Relaxed structures from a DFT study of gaseous CoF(CO)2; name: dicarbonylfluorocobalt

They can include metastable forms and fragments. An ion may have rearranged or come apart. Learned potentials proposed many of the starting structures.

The neutral form of CoF(CO)2 (2 C, 1 Co, 1 F and 2 O atoms, triplet), relaxed in ωB97X-D3(BJ):
6
pbc="F F F"
Co -0.25 0.174 -0.683
F -0.843 0.592 -2.328
C -1.146 0.186 0.974
O -1.697 0.198 1.961
C 1.454 -0.402 -0.123
O 2.482 -0.749 0.198

The cation of CoF(CO)2 (2 C, 1 Co, 1 F and 2 O atoms, charge +1, quartet), relaxed in ωB97X-D3(BJ):
6
pbc="F F F"
Co -0.318 -0.174 -0.635
F -0.721 0.78 -2.003
C -1.427 0.17 1.097
O -2.047 0.418 1.986
C 1.709 -0.528 -0.289
O 2.805 -0.665 -0.155

The anion of CoF(CO)2 (2 C, 1 Co, 1 F and 2 O atoms, charge -1, doublet), relaxed in ωB97X-D3(BJ):
6
pbc="F F F"
Co -0.284 0.232 -0.684
F -0.95 0.774 -2.315
C -1.002 0.086 0.918
O -1.388 -0.043 2.007
C 1.306 -0.333 -0.176
O 2.318 -0.715 0.249
